Relaxed point defects in Sn3WO6 (C2/c)

Each is one defect in a periodic cell, named by the atoms that it adds and removes. Nearby atoms may have rearranged, and its site needn't be the most stable one. Unless it was free, the lattice is the bulk crystal's, which may come from another functional.

One interstitial H atom (HO72Sn36W12, charge +1), loosely relaxed in r2SCAN+rVV10:
121
Lattice="12.6835 0 0.1274 6.3418 12.0602 0.0637 -5.1439 0 12.6897" pbc="T T T"
O 8.584 0.868 0.51
O 14.92 4.901 0.548
O 8.573 8.901 0.473
O 6.685 10.892 0.608
O 6.704 2.858 0.66
O 13.028 6.875 0.695
O 2.369 1.12 0.808
O 8.719 5.16 0.844
O 15.051 9.151 0.889
O 12.872 3.206 1.136
O 6.522 7.229 1.059
W 6.886 9.092 1.219
O 12.87 11.249 1.158
W 6.897 1.039 1.26
W 13.226 5.064 1.293
Sn 0.328 0.996 1.504
Sn 3.642 2.816 1.538
O 4.939 1.149 1.623
Sn 6.692 5.053 1.591
O 11.274 5.164 1.648
Sn 10.006 6.857 1.564
Sn 3.629 7.497 1.646
Sn 13.026 9.035 1.635
O 4.929 9.17 1.573
Sn 16.323 10.837 1.63
Sn 9.963 3.503 1.726
Sn 9.98 11.539 1.756
O 7.393 1.255 2.938
O 7.372 9.306 2.899
O 13.711 5.244 2.983
O 2.702 1.293 3.589
O 9.034 5.356 3.629
O 15.377 9.266 3.658
Sn 0.197 3.572 4.681
Sn 6.468 7.57 4.754
Sn 9.686 0.917 4.855
O 5.152 1.193 4.902
Sn 3.436 5.039 4.9
O 11.496 5.169 4.921
Sn 9.763 9.113 4.939
O 5.149 9.215 4.853
Sn 12.729 11.545 4.867
Sn 6.476 2.839 4.965
Sn 12.79 6.888 5.033
Sn 6.443 10.905 4.957
W 3.201 9.074 5.204
W 3.201 1.075 5.262
W 9.552 5.147 5.293
O 3.599 7.223 5.377
O 9.934 3.204 5.474
O 9.972 11.267 5.466
O 1.391 5.19 5.625
O 7.717 1.125 5.687
O 7.727 9.212 5.669
O 3.358 2.864 5.894
O 9.732 6.913 5.902
O 16.041 10.89 5.93
O 1.52 0.797 5.996
O 7.902 4.831 6.067
O 14.191 8.854 6.077
O -0.364 3.122 6.749
O 5.974 7.245 6.798
O 10.396 1.146 6.894
O 12.32 11.231 6.917
O 4.129 5.195 6.957
O 10.438 9.209 7.023
O 6.139 2.88 7.207
O 6.091 10.919 7.189
O 12.444 6.933 7.257
O 3.894 0.812 7.44
W 10.563 2.964 7.376
O 10.273 4.838 7.412
O 3.869 8.861 7.392
W 4.301 6.996 7.553
W 10.624 11.011 7.65
Sn 7.396 1.157 7.916
Sn 4.092 3.01 7.94
Sn 1.026 5.254 7.875
O 2.34 6.885 7.924
Sn 7.374 9.207 7.895
Sn 4.048 11.042 7.87
Sn 1.033 0.474 8.032
Sn 10.424 7.066 7.984
O 8.669 10.891 8.001
O 8.733 2.849 8.089
Sn 7.389 4.507 8.123
Sn 13.762 8.586 8.128
O -1.505 2.649 9.079
H -0.527 2.665 9.121
O 4.808 6.805 9.225
O 11.126 10.789 9.32
O 0.197 6.745 9.899
O 6.53 2.785 9.973
O 6.516 10.842 9.987
Sn 3.934 8.558 11.135
Sn 3.927 0.527 11.169
Sn 10.274 4.536 11.226
O 2.641 6.885 11.221
Sn -2.437 1.17 11.27
O 8.983 2.865 11.302
Sn 0.915 3.032 11.339
Sn 3.933 5.218 11.304
Sn 7.241 7.038 11.317
Sn 10.258 9.241 11.349
O 8.974 10.915 11.304
Sn 13.562 11.049 11.366
W 0.685 6.978 11.578
W 7.028 2.966 11.653
O 1.041 8.836 11.731
W 7.02 11.016 11.665
O 1.066 0.813 11.782
O 7.402 4.826 11.82
O -1.143 2.88 11.975
O 5.205 6.915 12.019
O 11.534 10.929 12.095
O 0.889 5.172 12.207
O 7.224 1.16 12.251
O -1.006 7.15 12.314
O 7.208 9.208 12.261
O 5.341 3.15 12.407
O 5.339 11.215 12.426

One interstitial H atom (HO72Sn36W12, charge -1), loosely relaxed in r2SCAN+rVV10:
121
Lattice="12.6835 0 0.1274 6.3418 12.0602 0.0637 -5.1439 0 12.6897" pbc="T T T"
O 8.56 0.832 0.443
O 6.683 2.845 0.64
O 14.963 4.903 0.56
O 8.585 8.797 0.557
O 6.779 10.948 0.555
O 13.096 6.905 0.677
O 2.397 1.184 0.782
O 8.83 5.234 0.864
O 15.048 9.241 0.894
O 6.358 7.297 1.005
O 12.91 3.241 1.12
O 12.827 11.261 1.11
W 6.879 1.087 1.222
W 6.859 9.172 1.197
W 13.256 5.12 1.314
Sn 0.37 1.066 1.49
Sn 3.708 2.887 1.491
O 4.934 1.157 1.608
Sn 10.084 7.03 1.586
Sn 3.676 7.594 1.626
Sn 13.023 9.088 1.645
O 4.928 9.305 1.571
Sn 16.27 10.955 1.589
Sn 10.021 3.571 1.745
O 11.351 5.207 1.733
Sn 9.963 11.573 1.731
Sn 7.073 5.56 2.117
H 8.284 6.95 2.628
O 7.399 1.235 2.907
O 7.328 9.475 2.877
O 13.795 5.333 2.982
O 2.7 1.257 3.578
O 9.045 4.952 3.669
O 15.39 9.313 3.699
Sn 0.146 3.451 4.765
Sn 12.812 11.531 4.812
O 5.163 1.119 4.873
Sn 3.397 5.005 4.901
Sn 6.384 7.506 4.855
Sn 9.72 9.012 4.929
O 5.145 9.195 4.881
Sn 6.45 10.842 4.915
Sn 9.772 0.934 4.988
Sn 6.448 2.802 4.964
O 11.507 5.094 4.95
Sn 12.755 6.804 5.004
W 3.203 1.022 5.244
W 3.176 9.065 5.248
W 9.559 4.951 5.359
O 3.611 7.205 5.385
O 9.905 11.214 5.438
O 9.977 3.097 5.53
O 7.73 1.101 5.688
O 1.37 5.131 5.652
O 7.702 9.132 5.671
O 3.413 2.824 5.863
O 9.719 6.79 5.869
O 1.53 0.837 6.01
O 16.024 10.856 6.022
O 7.874 4.758 6.096
O 14.182 8.8 6.09
O -0.345 3.096 6.786
O 12.3 11.132 6.835
O -2.23 1.085 6.938
O 5.962 7.135 6.859
O 4.056 5.149 6.97
O 10.399 9.147 6.986
O 6.102 2.844 7.211
O 12.405 6.896 7.246
O 6.09 10.889 7.205
O 3.93 0.759 7.405
O 3.899 8.81 7.41
O 10.266 4.762 7.48
W 4.255 6.949 7.584
W 10.622 10.957 7.598
W 10.644 2.892 7.654
Sn 7.369 1.137 7.911
Sn 4.064 2.971 7.919
Sn 0.987 5.217 7.873
O 2.299 6.869 7.932
Sn 10.368 7.006 7.943
Sn 7.361 9.213 7.928
Sn 4.066 10.992 7.946
Sn 1.01 0.466 8.04
O 8.687 2.793 8.029
O 8.667 10.869 7.978
Sn 7.377 4.452 8.153
Sn 13.677 8.535 8.167
O -1.531 2.698 9.201
O 4.756 6.742 9.25
O 11.134 10.725 9.265
O 0.156 7.013 9.845
O 6.555 2.807 9.973
O 6.502 10.774 9.98
Sn 3.914 0.512 11.113
Sn -2.395 1.244 11.229
Sn 10.306 4.589 11.239
Sn 3.846 8.568 11.176
O 9.005 2.915 11.278
Sn 0.934 3.104 11.302
O 2.592 6.872 11.262
Sn 7.232 7.075 11.313
O 8.95 10.928 11.264
Sn 13.563 11.043 11.322
Sn 3.927 5.221 11.373
Sn 10.222 9.223 11.352
W 0.634 7.004 11.56
O 0.995 0.802 11.743
W 7.049 3.01 11.66
O 1.139 8.929 11.742
W 6.994 11.017 11.663
O 7.428 4.872 11.825
O -1.12 2.922 11.968
O 0.635 5.227 11.979
O 5.194 6.947 11.993
O 11.529 10.943 12.062
O 7.23 1.209 12.258
O -1.064 7.383 12.261
O 7.22 9.206 12.271
O 5.364 3.235 12.388
O 5.296 11.167 12.402

One interstitial H atom (HO72Sn36W12, atomic moments summing to 0.9 μB), loosely relaxed in r2SCAN+rVV10:
121
Lattice="12.6835 0 0.1274 6.3418 12.0602 0.0637 -5.1439 0 12.6897" pbc="T T T"
O 8.581 0.866 0.501
O 14.922 4.89 0.527
O 8.574 8.904 0.474
O 6.689 10.898 0.618
O 6.706 2.861 0.657
O 13.035 6.882 0.673
O 2.366 1.129 0.802
O 8.721 5.161 0.848
O 15.051 9.156 0.893
O 12.869 3.216 1.139
O 6.523 7.231 1.066
W 6.889 9.095 1.221
O 12.867 11.249 1.153
W 6.895 1.039 1.254
W 13.234 5.076 1.286
Sn 0.329 1.009 1.516
Sn 3.638 2.824 1.532
O 4.938 1.155 1.613
Sn 6.695 5.053 1.595
Sn 10.001 6.854 1.579
Sn 13.023 9.031 1.627
O 4.93 9.177 1.578
Sn 16.322 10.845 1.633
Sn 9.973 3.511 1.746
O 11.282 5.175 1.656
Sn 3.628 7.508 1.654
Sn 9.975 11.549 1.758
O 7.393 1.25 2.929
O 7.377 9.304 2.901
O 13.741 5.299 2.956
O 2.722 1.273 3.575
O 9.045 5.358 3.612
O 15.388 9.283 3.662
Sn 0.166 3.522 4.725
Sn 6.467 7.552 4.771
Sn 9.709 0.952 4.897
O 5.163 1.184 4.906
Sn 3.429 5.027 4.897
O 11.51 5.178 4.916
O 5.156 9.21 4.86
Sn 12.766 11.553 4.879
Sn 6.489 2.845 4.992
Sn 12.798 6.865 5.009
Sn 9.769 9.068 4.953
Sn 6.452 10.894 4.954
W 3.204 9.078 5.211
W 3.215 1.061 5.253
W 9.559 5.101 5.279
O 9.929 3.214 5.436
O 3.597 7.226 5.374
O 9.968 11.255 5.462
O 1.4 5.181 5.612
O 7.722 1.131 5.697
O 7.73 9.196 5.671
O 3.364 2.858 5.879
O 9.724 6.897 5.899
O 16.052 10.891 5.936
O 1.529 0.798 5.982
O 7.879 4.849 6.051
O 14.197 8.867 6.083
O -0.28 3.131 6.738
O 5.967 7.236 6.806
O 10.411 1.147 6.919
O 12.312 11.199 6.909
O 4.121 5.19 6.952
O 10.426 9.198 7.024
O 6.105 2.893 7.21
O 12.441 6.922 7.239
O 6.09 10.923 7.181
O 3.9 0.805 7.431
W 10.588 2.975 7.419
O 10.269 4.837 7.42
O 3.875 8.86 7.392
W 4.285 6.995 7.554
W 10.621 11.005 7.643
Sn 1.007 5.216 7.841
Sn 4.073 3.016 7.927
O 2.329 6.873 7.908
Sn 7.371 9.215 7.895
Sn 4.045 11.067 7.866
Sn 1.023 0.491 8.008
Sn 7.4 1.206 7.952
Sn 10.409 7.042 7.955
O 8.663 10.895 7.991
O 8.667 2.861 8.093
Sn 7.394 4.523 8.095
Sn 13.736 8.56 8.123
O -1.477 2.654 9.121
H -0.495 2.671 9.167
O 4.787 6.808 9.231
O 11.113 10.777 9.319
O 0.192 6.764 9.91
O 6.497 2.759 9.993
O 6.509 10.835 9.987
Sn 3.937 8.554 11.135
Sn 3.927 0.525 11.161
Sn 10.269 4.525 11.202
O 2.639 6.886 11.23
Sn -2.437 1.177 11.256
O 8.971 2.861 11.3
Sn 0.919 3.039 11.334
Sn 3.933 5.217 11.308
Sn 7.235 7.034 11.301
Sn 10.261 9.244 11.344
O 8.971 10.915 11.301
Sn 13.566 11.058 11.373
W 0.683 6.983 11.586
W 7.017 2.966 11.661
O 1.042 8.842 11.743
W 7.016 11.017 11.662
O 1.062 0.814 11.777
O 7.392 4.827 11.811
O -1.142 2.884 11.975
O 5.205 6.913 12.022
O 11.535 10.931 12.093
O 0.885 5.174 12.213
O 7.216 1.16 12.267
O -1.008 7.156 12.325
O 7.206 9.209 12.255
O 5.332 3.155 12.422
O 5.336 11.214 12.425

N in place of one O atom (NO71Sn36W12, charge -1), loosely relaxed in r2SCAN+rVV10:
120
Lattice="12.6835 0 0.1274 6.3418 12.0602 0.0637 -5.1439 0 12.6897" pbc="T T T"
O 8.557 0.851 0.469
O 14.892 4.848 0.509
O 8.564 8.906 0.475
O 6.695 2.861 0.606
O 6.689 10.903 0.616
O 13.038 6.879 0.662
O 2.355 1.164 0.782
O 8.702 5.161 0.854
O 15.045 9.183 0.915
O 12.821 3.216 1.128
O 6.504 7.239 1.077
O 12.844 11.252 1.118
W 6.869 1.058 1.218
W 6.881 9.1 1.227
W 13.238 5.076 1.273
Sn 0.343 1.027 1.496
Sn 3.613 2.842 1.477
O 4.919 1.16 1.566
Sn 6.67 5.023 1.566
Sn 9.983 6.85 1.593
Sn 13.007 9.053 1.621
O 4.922 9.206 1.59
Sn 16.318 10.886 1.635
O 11.265 5.183 1.657
Sn 3.622 7.544 1.685
Sn 9.922 11.579 1.705
Sn 9.979 3.515 1.753
O 7.368 1.265 2.893
O 13.735 5.302 2.947
O 7.376 9.31 2.904
O 2.734 1.258 3.581
O 9.087 5.336 3.63
O 15.429 9.317 3.711
Sn 0.098 3.463 4.788
Sn 6.486 7.522 4.805
O 5.195 1.146 4.884
Sn 3.443 5.014 4.898
O 5.194 9.194 4.899
Sn 12.847 11.549 4.854
Sn 9.811 1.02 5.002
Sn 6.48 2.825 4.96
O 11.534 5.173 4.963
Sn 12.834 6.821 5.022
Sn 9.792 9.019 4.98
Sn 6.489 10.865 4.966
W 3.238 1.045 5.25
W 9.576 5.061 5.304
W 3.233 9.09 5.262
O 9.936 3.217 5.361
O 3.612 7.226 5.398
O 9.947 11.248 5.466
O 1.416 5.128 5.623
O 7.759 1.133 5.686
O 7.757 9.163 5.695
O 3.437 2.853 5.855
O 9.772 6.877 5.931
O 3.421 10.886 5.88
O 1.551 0.863 6.004
O 7.88 4.879 6.041
O 14.231 8.883 6.131
O -0.325 3.179 6.809
O 5.994 7.168 6.826
O 12.337 11.193 6.876
O 4.119 5.17 6.953
O 10.459 9.203 7.024
O 10.46 1.141 7.061
O 6.121 2.888 7.189
O 6.132 10.934 7.199
O 12.471 6.875 7.261
O 3.94 0.803 7.42
O 3.935 8.831 7.421
O 10.241 4.83 7.493
W 4.304 6.976 7.574
W 10.657 10.999 7.632
W 10.659 2.955 7.736
Sn 1.056 5.165 7.847
Sn 7.392 1.197 7.929
Sn 4.096 3.013 7.912
O 2.352 6.863 7.926
Sn 7.402 9.237 7.937
Sn 4.097 11.08 7.924
Sn 1.061 0.52 8.03
O 8.662 2.857 7.976
Sn 10.435 6.988 7.985
O 8.697 10.904 7.996
Sn 7.41 4.539 8.07
Sn 13.725 8.516 8.157
N -1.587 2.764 9.301
O 4.801 6.758 9.25
O 11.152 10.785 9.31
O 0.159 6.778 9.924
O 6.474 2.742 9.984
O 6.523 10.776 9.966
Sn 3.919 0.519 11.136
Sn -2.392 1.273 11.059
Sn 10.294 4.506 11.106
Sn 3.927 8.554 11.141
Sn 0.871 3.011 11.228
O 2.619 6.895 11.231
O 8.936 2.885 11.27
Sn 3.905 5.216 11.314
Sn 7.216 7.02 11.3
O 8.969 10.91 11.286
Sn 10.257 9.24 11.36
Sn 13.573 11.072 11.377
W 0.662 6.994 11.598
W 7.003 11.003 11.647
O 1.029 0.808 11.726
W 6.981 2.968 11.655
O 1.038 8.854 11.747
O 7.328 4.83 11.806
O -1.148 2.914 11.989
O 5.185 6.913 12.033
O 11.533 10.936 12.092
O 0.863 5.189 12.2
O 7.185 1.165 12.262
O 7.214 9.198 12.252
O 5.294 3.148 12.409
O -1.019 7.193 12.352
O 5.324 11.18 12.384

N in place of one O atom (NO71Sn36W12, charge +1), loosely relaxed in r2SCAN+rVV10:
120
Lattice="12.6835 0 0.1274 6.3418 12.0602 0.0637 -5.1439 0 12.6897" pbc="T T T"
O 8.54 0.778 0.387
O 8.552 8.963 0.46
O 6.837 2.979 0.555
O 14.915 5.024 0.583
O 6.706 11.002 0.641
O 2.371 1.308 0.667
O 12.97 6.999 0.653
O 8.666 5.281 0.904
O 14.966 9.319 0.888
O 12.622 11.401 0.968
W 6.884 1.184 1.133
O 12.86 3.336 1.134
O 6.461 7.332 1.064
W 6.865 9.195 1.236
W 13.197 5.2 1.317
Sn 0.36 1.126 1.532
O 4.936 1.371 1.501
Sn 9.949 6.98 1.526
Sn 10.023 11.723 1.526
Sn 3.621 3.021 1.559
Sn 6.638 5.167 1.597
O 11.256 5.286 1.643
Sn 12.901 9.208 1.573
O 4.913 9.321 1.577
Sn 16.292 11.009 1.581
Sn 3.591 7.67 1.723
Sn 9.913 3.657 1.792
O 7.402 1.273 2.803
O 7.397 9.362 2.898
O 13.709 5.424 2.975
O 2.81 1.154 3.471
O 9.158 5.082 3.716
O 15.453 9.18 3.696
O 5.229 1.061 4.829
Sn 12.873 11.468 4.834
Sn 0.128 3.312 4.938
Sn 3.429 4.943 4.924
Sn 6.526 7.434 4.851
O 5.213 9.082 4.893
Sn 6.465 10.794 4.935
Sn 9.794 0.915 4.989
Sn 6.477 2.777 4.99
Sn 9.789 8.921 5.027
O 11.579 5.029 5.087
Sn 12.811 6.734 5.056
W 3.278 0.942 5.166
W 3.254 8.986 5.259
W 9.632 4.892 5.407
O 3.643 7.126 5.438
O 9.976 11.143 5.404
O 10.055 3.053 5.563
O 7.754 1.06 5.677
O 1.419 5.047 5.689
O 7.755 9.098 5.707
O 3.457 2.754 5.792
O 1.58 0.772 5.888
O 3.428 10.773 5.868
O 9.78 6.692 6.03
O 7.944 4.656 6.127
O 14.255 8.761 6.124
O 12.338 11.075 6.833
O 6.02 7.021 6.851
O 10.379 0.964 7.048
O -0.318 2.857 6.952
O 4.095 5.075 6.981
O 10.438 9.11 7.067
O 6.122 2.794 7.21
O 6.141 10.921 7.162
O 3.961 0.719 7.325
O 12.481 6.831 7.313
O 3.993 8.74 7.432
W 4.328 6.883 7.592
W 10.654 10.919 7.612
O 10.372 4.605 7.698
Sn 1.111 0.554 7.949
Sn 7.361 1.061 7.901
W 10.654 2.688 7.851
Sn 4.072 2.918 7.869
Sn 1.067 5.158 7.897
Sn 7.385 9.242 7.93
Sn 4.135 10.997 7.924
O 2.369 6.812 7.976
O 8.711 10.866 7.962
O 8.684 2.697 8.07
Sn 10.458 6.831 8.068
Sn 7.425 4.39 8.154
Sn 13.747 8.486 8.158
O 4.811 6.63 9.278
O 11.16 10.802 9.303
N -1.602 2.092 9.373
O 0.123 6.847 9.939
O 6.506 10.906 9.851
O 6.525 2.758 10.021
Sn 3.932 0.516 11.035
Sn 3.874 8.624 11.124
Sn 0.945 3.241 11.21
Sn 10.015 4.702 11.229
O 2.578 6.969 11.209
O 8.885 10.951 11.184
Sn -2.109 1.504 11.312
O 9.003 2.804 11.314
Sn 3.848 5.284 11.254
Sn 7.149 7.113 11.283
Sn 10.252 9.219 11.381
Sn 13.574 11.134 11.401
W 7.014 11.178 11.509
O 1.071 0.975 11.606
W 0.624 7.101 11.605
W 6.983 3.017 11.699
O 7.559 4.879 11.722
O 1.049 8.965 11.726
O -1.058 3.098 12.042
O 5.146 6.941 12.019
O 11.511 10.955 12.049
O 5.109 11.81 11.975
O 0.798 5.309 12.234
O 6.88 9.421 12.223
O -1.074 7.396 12.309
O 7.078 1.249 12.355
O 5.33 3.396 12.377

N in place of one O atom (NO71Sn36W12, atomic moments summing to 0.8 μB), loosely relaxed in r2SCAN+rVV10:
120
Lattice="12.6835 0 0.1274 6.3418 12.0602 0.0637 -5.1439 0 12.6897" pbc="T T T"
O 8.567 0.874 0.449
O 14.902 4.99 0.544
O 8.56 8.974 0.467
O 6.733 2.953 0.565
O 6.686 10.988 0.636
O 2.337 1.235 0.733
O 12.988 6.981 0.658
O 8.661 5.237 0.883
O 14.999 9.283 0.908
O 12.759 11.36 1.043
O 12.852 3.316 1.129
O 6.491 7.314 1.068
W 6.87 1.159 1.174
W 6.865 9.174 1.231
W 13.201 5.181 1.293
Sn 0.329 1.104 1.518
O 4.923 1.286 1.534
Sn 3.582 2.923 1.494
Sn 6.623 5.106 1.568
Sn 9.94 6.942 1.55
Sn 12.95 9.169 1.607
O 4.918 9.292 1.59
Sn 16.303 10.981 1.595
Sn 9.971 11.666 1.619
O 11.255 5.27 1.654
Sn 3.587 7.649 1.713
Sn 9.935 3.623 1.796
O 7.38 1.338 2.846
O 7.388 9.37 2.899
O 13.72 5.42 2.953
O 2.786 1.134 3.516
O 9.13 5.188 3.679
O 15.448 9.23 3.713
Sn 6.507 7.447 4.831
Sn 12.871 11.474 4.848
O 5.224 1.065 4.85
Sn 0.104 3.362 4.858
Sn 3.434 4.949 4.909
O 5.213 9.112 4.899
Sn 6.487 10.798 4.929
Sn 9.799 0.929 4.99
Sn 6.47 2.777 4.965
O 11.57 5.086 5.023
Sn 12.834 6.76 5.033
Sn 9.797 8.927 5.013
W 3.271 0.951 5.204
W 3.25 9.01 5.267
O 10.038 3.101 5.431
W 9.615 4.944 5.358
O 3.639 7.152 5.418
O 9.98 11.153 5.438
O 7.76 1.076 5.682
O 1.42 5.068 5.659
O 7.762 9.104 5.7
O 3.461 2.764 5.808
O 1.58 0.776 5.939
O 3.433 10.802 5.892
O 9.77 6.751 5.991
O 7.932 4.703 6.09
O 14.258 8.796 6.141
O 6.015 7.037 6.832
O -2.262 1.018 6.92
O -0.306 2.97 6.871
O 12.353 11.092 6.851
O 4.09 5.092 6.968
O 10.453 9.118 7.056
O 6.13 2.815 7.206
O 6.15 10.907 7.178
O 12.482 6.841 7.293
O 3.968 0.728 7.366
O 3.999 8.761 7.436
O 10.333 4.678 7.581
W 4.325 6.897 7.586
W 10.667 10.925 7.622
W 10.673 2.778 7.786
Sn 7.382 1.101 7.903
Sn 4.089 2.933 7.884
Sn 1.077 5.155 7.864
Sn 7.4 9.22 7.93
Sn 4.14 11.007 7.922
Sn 1.101 0.512 7.989
O 8.692 2.742 8.038
O 2.371 6.826 7.962
Sn 10.454 6.876 8.031
O 8.717 10.857 7.981
Sn 7.433 4.431 8.129
Sn 13.734 8.482 8.175
N -1.546 2.367 9.33
O 4.822 6.642 9.259
O 11.174 10.758 9.302
O 0.126 6.874 9.927
O 6.534 10.869 9.898
O 6.476 2.807 10.005
Sn 3.888 0.568 11.106
Sn -2.335 1.372 11.133
Sn 3.876 8.609 11.137
Sn 0.852 3.105 11.186
Sn 10.173 4.636 11.215
O 2.584 6.95 11.222
O 8.937 10.957 11.249
O 8.949 2.901 11.284
Sn 3.846 5.254 11.298
Sn 7.16 7.087 11.289
Sn 10.251 9.275 11.355
Sn 13.569 11.14 11.395
O 1.108 0.929 11.646
W 0.629 7.082 11.603
W 6.995 11.123 11.58
W 6.962 3.04 11.681
O 1.059 8.947 11.739
O 7.436 4.901 11.77
O -1.167 2.971 11.996
O 5.143 6.94 12.03
O 11.521 10.981 12.077
O 0.789 5.284 12.212
O 5.251 11.547 12.188
O 7.112 1.252 12.308
O -1.05 7.352 12.339
O 7.039 9.345 12.251
O 5.301 3.332 12.411

N in place of one O atom (NO71Sn36W12, charge +3), loosely relaxed in r2SCAN+rVV10:
120
Lattice="12.6835 0 0.1274 6.3418 12.0602 0.0637 -5.1439 0 12.6897" pbc="T T T"
O 8.432 1.027 0.406
O 6.56 3.028 0.624
O 15.044 5.035 0.601
O 13.042 6.984 0.712
O 6.835 11.142 0.663
O 8.671 9.094 0.828
O 8.78 5.219 0.916
O 15.089 9.29 0.944
O 1.692 2.365 1.034
N 13.191 3.213 1.06
O 12.734 11.38 1.142
W 6.758 1.221 1.158
O 6.573 7.511 1.34
O 4.748 1.257 1.393
W 13.339 5.193 1.356
W 6.937 9.383 1.41
Sn 3.736 3.168 1.479
Sn 0.064 1.042 1.619
Sn 10.137 6.83 1.608
Sn 13.068 9.071 1.589
Sn 16.226 11.038 1.624
O 11.423 5.086 1.721
Sn 6.746 5.222 1.671
O 4.991 9.491 1.699
Sn 9.946 3.529 1.769
Sn 3.778 7.726 1.782
Sn 10.474 11.316 1.787
O 7.215 1.399 2.848
O 13.883 5.445 3.018
O 7.323 9.975 3.129
O 2.668 0.963 3.366
O 9.088 5.073 3.647
O 15.464 9.302 3.701
O 5.06 1.06 4.715
Sn 0.112 3.376 4.766
Sn 6.231 7.311 4.814
O 5.236 9.241 4.836
Sn 12.822 11.498 4.764
Sn 3.356 4.935 4.863
Sn 9.834 8.777 4.941
W 3.213 0.824 5.019
Sn 9.765 0.863 4.976
Sn 6.444 2.82 4.953
O 11.503 5.032 4.961
Sn 12.745 6.74 4.997
Sn 6.761 10.515 5.1
W 9.547 4.888 5.339
O 3.789 7.175 5.284
W 3.195 9.017 5.264
O 9.92 11.031 5.325
O 1.264 0.226 5.548
O 10.006 3.026 5.494
O 7.697 1.068 5.608
O 1.364 5.089 5.638
O 3.05 2.579 5.721
O 7.822 8.912 5.746
O 3.293 10.78 5.933
O 7.855 4.558 6.016
O 9.682 6.681 5.954
O 14.22 8.642 6.027
O -0.361 3.007 6.789
O 12.245 11.259 6.773
O -2.227 0.984 6.89
O 4.045 5.053 6.933
O 5.978 7.046 6.862
O 10.567 9.045 6.976
O 6.105 10.673 7.129
O 3.631 0.62 7.21
O 6.007 2.676 7.163
O 12.416 6.781 7.317
O 3.909 8.711 7.374
O 10.246 4.65 7.5
W 10.589 10.85 7.536
W 10.614 2.782 7.63
W 4.258 6.839 7.593
Sn 1.078 0.301 7.817
Sn 7.322 0.991 7.846
Sn 3.929 2.787 7.802
Sn 1.016 5.094 7.818
O 2.318 6.778 7.906
O 8.661 10.64 7.915
Sn 4.094 10.89 7.944
O 8.67 2.664 7.97
Sn 10.385 6.859 8.004
Sn 7.371 8.958 7.997
Sn 7.328 4.305 8.145
Sn 13.676 8.433 8.156
O -1.554 2.492 9.195
O 11.119 10.815 9.202
O 4.762 6.654 9.259
O 6.541 10.849 9.907
O 6.569 2.856 9.973
O 0.307 7.116 10.025
Sn -2.297 1.457 11.031
Sn 3.981 0.62 11.118
O 9.001 2.99 11.119
Sn 0.868 3.233 11.249
Sn 10.158 4.754 11.218
Sn 3.942 5.357 11.311
Sn 7.258 7.122 11.311
O 8.993 11.055 11.283
O 2.717 7.074 11.431
Sn 3.972 8.792 11.427
Sn 10.249 9.314 11.395
Sn 13.614 11.228 11.422
W 7.036 11.1 11.578
O 0.92 0.911 11.672
W 7.069 3.072 11.672
W 0.775 7.221 11.716
O 7.532 4.939 11.833
O -1.158 3.121 11.934
O 1.264 9.069 12.014
O 5.26 6.994 12.111
O 11.547 11.047 12.108
O 7.369 9.288 12.205
O 7.154 1.255 12.28
O 0.883 5.433 12.312
O 5.421 3.36 12.429
O -0.907 7.526 12.415
O 5.353 11.064 12.382
